Relaxed structures: MgPd5Te

In MgPd5Te, every Te atom was replaced by P or Se. Each began in the structure of MgPd5Te, and the atoms and the lattice relaxed within its symmetry.

MgPd5Te (P4/mmm), relaxed in optB86b-vdW (VASP):
{"group": "P4/mmm", "cell": {"a": 4.014, "c": 7.376}, "sites": [["Mg", "1a", 0, 0, 0], ["Pd", "1c", 0.5, 0.5, 0], ["Pd", "4i", 0, 0.5, 0.2608], ["Te", "1d", 0.5, 0.5, 0.5]]}

MgPd5Te (P4/mmm), relaxed in MS-B86bl (VASP):
{"group": "P4/mmm", "cell": {"a": 4.023, "c": 7.259}, "sites": [["Mg", "1a", 0, 0, 0], ["Pd", "1c", 0.5, 0.5, 0], ["Pd", "4i", 0, 0.5, 0.2653], ["Te", "1d", 0.5, 0.5, 0.5]]}

MgPd5Te (P4/mmm), relaxed in LAK (VASP):
{"group": "P4/mmm", "cell": {"a": 4.167, "c": 7.371}, "sites": [["Mg", "1a", 0, 0, 0], ["Pd", "1c", 0.5, 0.5, 0], ["Pd", "4i", 0, 0.5, 0.2624], ["Te", "1d", 0.5, 0.5, 0.5]]}

MgPd5P (P4/mmm), relaxed in optB86b-vdW (VASP):
{"group": "P4/mmm", "cell": {"a": 3.912, "c": 6.907}, "sites": [["Mg", "1a", 0, 0, 0], ["P", "1d", 0.5, 0.5, 0.5], ["Pd", "1c", 0.5, 0.5, 0], ["Pd", "4i", 0, 0.5, 0.2954]]}

MgPd5P (P4/mmm), relaxed in MS-B86bl (VASP):
{"group": "P4/mmm", "cell": {"a": 3.894, "c": 6.914}, "sites": [["Mg", "1a", 0, 0, 0], ["P", "1d", 0.5, 0.5, 0.5], ["Pd", "1c", 0.5, 0.5, 0], ["Pd", "4i", 0, 0.5, 0.2975]]}

MgPd5Se (P4/mmm), relaxed in PBEsol (our DFT code):
{"group": "P4/mmm", "cell": {"a": 3.967, "c": 6.936}, "sites": [["Mg", "1a", 0, 0, 0], ["Pd", "1c", 0.5, 0.5, 0], ["Pd", "4i", 0, 0.5, 0.28], ["Se", "1d", 0.5, 0.5, 0.5]]}

MgPd5Se (P4/mmm), relaxed in optB86b-vdW (VASP):
{"group": "P4/mmm", "cell": {"a": 3.989, "c": 7.038}, "sites": [["Mg", "1a", 0, 0, 0], ["Pd", "1c", 0.5, 0.5, 0], ["Pd", "4i", 0, 0.5, 0.2765], ["Se", "1d", 0.5, 0.5, 0.5]]}

MgPd5Se (P4/mmm), relaxed in MS-B86bl (VASP):
{"group": "P4/mmm", "cell": {"a": 3.984, "c": 6.971}, "sites": [["Mg", "1a", 0, 0, 0], ["Pd", "1c", 0.5, 0.5, 0], ["Pd", "4i", 0, 0.5, 0.2805], ["Se", "1d", 0.5, 0.5, 0.5]]}

MgPd5Se (P4/mmm), relaxed in LAK (VASP):
{"group": "P4/mmm", "cell": {"a": 4.096, "c": 7.166}, "sites": [["Mg", "1a", 0, 0, 0], ["Pd", "1c", 0.5, 0.5, 0], ["Pd", "4i", 0, 0.5, 0.2766], ["Se", "1d", 0.5, 0.5, 0.5]]}

MgPd5Se (P4/mmm), held on the lattice of MgPd5Te, relaxed in r2SCAN (our DFT code):
{"group": "P4/mmm", "cell": {"a": 4.027, "c": 7.324}, "sites": [["Mg", "1a", 0, 0, 0], ["Pd", "1c", 0.5, 0.5, 0], ["Pd", "4i", 0, 0.5, 0.2745], ["Se", "1d", 0.5, 0.5, 0.5]]}

MgPd5Se (P4/mmm), held on the lattice of MgPd5Te, relaxed in PBEsol (our DFT code):
{"group": "P4/mmm", "cell": {"a": 3.991, "c": 7.284}, "sites": [["Mg", "1a", 0, 0, 0], ["Pd", "1c", 0.5, 0.5, 0], ["Pd", "4i", 0, 0.5, 0.2779], ["Se", "1d", 0.5, 0.5, 0.5]]}

MgPd5Se (P4/mmm), held on the lattice of MgPd5Te, relaxed in optB86b-vdW (VASP):
{"group": "P4/mmm", "cell": {"a": 4.014, "c": 7.376}, "sites": [["Mg", "1a", 0, 0, 0], ["Pd", "1c", 0.5, 0.5, 0], ["Pd", "4i", 0, 0.5, 0.2738], ["Se", "1d", 0.5, 0.5, 0.5]]}

MgPd5Se (P4/mmm), held on the lattice of MgPd5Te, relaxed in MS-B86bl (VASP):
{"group": "P4/mmm", "cell": {"a": 4.024, "c": 7.256}, "sites": [["Mg", "1a", 0, 0, 0], ["Pd", "1c", 0.5, 0.5, 0], ["Pd", "4i", 0, 0.5, 0.279], ["Se", "1d", 0.5, 0.5, 0.5]]}

MgPd5Se (P4/mmm), held on the lattice of MgPd5Te, relaxed in LAK (VASP):
{"group": "P4/mmm", "cell": {"a": 4.168, "c": 7.371}, "sites": [["Mg", "1a", 0, 0, 0], ["Pd", "1c", 0.5, 0.5, 0], ["Pd", "4i", 0, 0.5, 0.2753], ["Se", "1d", 0.5, 0.5, 0.5]]}
